Relaxed surfaces of Dy2Ru2Be (Immm)

Miller indices refer to the conventional cell with roughly a = 3.4 Å, b = 6.3 Å, c = 8.5 Å. A slab's termination, or an adsorbate's site, needn't be the most stable one. Unless it was free, the lattice is the bulk crystal's, which may come from another functional.

A (001) slab (2 Be, 4 Dy and 4 Ru atoms), relaxed in RPBE:
10
Lattice="3.4641 0 0 0 6.2783 0 0 0 23.1332" pbc="T T F"
Dy 0 0 7.915
Be 0 3.139 9.106
Ru 1.732 1.601 9.447
Ru 1.732 4.678 9.447
Dy 0 0 11.267
Dy 1.732 3.139 11.866
Ru 0 1.538 13.686
Ru 0 4.74 13.686
Be 1.732 0 14.028
Dy 1.732 3.139 15.218

A (001) slab with CO added as an adsorbate (4 Be, 1 C, 8 Dy, 1 O and 8 Ru atoms), relaxed in RPBE with the first 12 atoms held:
22
Lattice="-6.9282 0 0 -3.4641 -6.2783 0 0 0 23.1332" pbc="T T F"
Dy -3.464 0 6.665
Dy 0 0 6.665
Be -6.928 -3.139 7.856
Be -3.464 -3.139 7.856
Ru -8.66 -4.678 8.197
Ru -5.196 -4.678 8.197
Ru -5.196 -1.601 8.197
Ru -1.732 -1.601 8.197
Dy -3.464 0 10.017
Dy 0 0 10.017
Dy -5.196 -3.139 10.616
Dy -1.732 -3.139 10.616
Ru -3.465 -4.807 12.4
Ru -3.466 -1.64 12.447
Ru -6.93 -4.777 12.455
Be -5.147 -0.06 12.746
Be -1.784 -0.059 12.745
Ru -6.93 -1.552 12.841
Dy -8.717 -3.358 14.046
Dy -5.145 -3.357 14.046
C -6.933 -0.987 14.611
O -6.936 -0.588 15.739

A (001) slab with CO added as an adsorbate (4 Be, 1 C, 8 Dy, 1 O and 8 Ru atoms), relaxed in RPBE with the first 12 atoms held:
22
Lattice="-6.9282 0 0 -3.4641 -6.2783 0 0 0 23.1332" pbc="T T F"
Dy -3.464 0 6.665
Dy 0 0 6.665
Be -6.928 -3.139 7.856
Be -3.464 -3.139 7.856
Ru -8.66 -4.678 8.197
Ru -5.196 -4.678 8.197
Ru -5.196 -1.601 8.197
Ru -1.732 -1.601 8.197
Dy -3.464 0 10.017
Dy 0 0 10.017
Dy -5.196 -3.139 10.616
Dy -1.732 -3.139 10.616
Ru -6.928 -4.652 12.47
Ru -3.464 -1.629 12.471
Ru -3.463 -4.795 12.62
Ru -6.927 -1.484 12.625
Be -5.071 -0.001 12.759
Be -1.855 -0.001 12.755
C -3.465 -6.277 13.999
Dy -5.195 -3.144 14.087
Dy -1.732 -3.14 14.086
O -3.468 -6.268 15.231
